Relaxed point defects in PdSb2O6 (P-31m)

Each is one defect in a periodic cell, named by the atoms that it adds and removes. Nearby atoms may have rearranged, and its site needn't be the most stable one. Unless it was free, the lattice is the bulk crystal's, which may come from another functional.

One O vacancy (O47Pd8Sb16), relaxed in r2SCAN:
71
Lattice="10.5078 0 0 -15.7618 9.1001 0 2.627 4.55 9.2629" pbc="T T T"
Pd 2.633 4.546 0.007
Pd -2.624 4.554 0.007
O -0.935 1.626 1.244
O 4.351 1.631 1.221
O -3.56 2.913 1.246
O 1.698 2.875 1.23
O -0.716 4.539 1.243
O -5.969 4.561 1.244
O -8.813 6.186 1.247
O -3.558 6.225 1.23
O -11.411 7.468 1.219
O -6.188 7.474 1.246
O -8.596 9.101 1.248
Sb 2.657 1.445 2.298
Sb 7.89 1.519 2.317
Sb 0.024 3.019 2.305
Sb 5.261 3.036 2.308
Sb -5.23 6.081 2.307
Sb 0.006 6.064 2.307
Sb -7.872 7.581 2.317
Sb -2.598 7.656 2.297
O 3.567 2.88 3.345
O -1.689 6.219 3.342
O 8.85 2.908 3.375
O 0.746 4.542 3.372
O 5.997 4.557 3.375
O 3.596 6.193 3.378
O 0.959 7.447 3.384
O -4.302 7.494 3.372
O -7.149 9.099 3.388
O -4.305 10.701 3.367
O -9.545 10.757 3.388
O -1.756 9.101 3.46
Pd 2.637 4.542 4.615
Pd -2.623 4.558 4.614
Pd -5.266 9.096 4.643
Pd 0.017 9.103 4.653
O 1.68 2.906 5.868
O 6.937 2.926 5.903
O 4.532 4.549 5.885
O -0.736 4.551 5.862
O -3.577 6.179 5.892
O 1.686 6.188 5.879
O -6.203 7.451 5.89
O -0.952 7.458 5.872
O -8.599 9.1 5.887
O -3.361 9.099 5.881
O -6.209 10.739 5.873
O -11.455 10.751 5.889
Sb -0.002 6.069 6.931
Sb -2.628 7.584 6.947
Sb -2.629 10.618 6.947
Sb -5.257 12.131 6.928
Sb 5.251 6.064 6.959
Sb 2.627 7.581 6.956
Sb -7.88 10.615 6.956
Sb -10.51 12.135 6.961
O 11.218 4.549 7.999
O 3.568 6.181 8.025
O 8.833 6.194 8.008
O 0.944 7.455 8.012
O 6.202 7.458 8.018
O -1.894 9.102 8.012
O 3.363 9.098 8.022
O -4.309 10.747 8.008
O 0.947 10.74 8.021
O -6.924 12.005 8.012
O -1.69 12.019 8.021
O 5.938 4.551 8.077
Pd 13.101 4.548 9.241
Pd 7.913 4.551 9.252
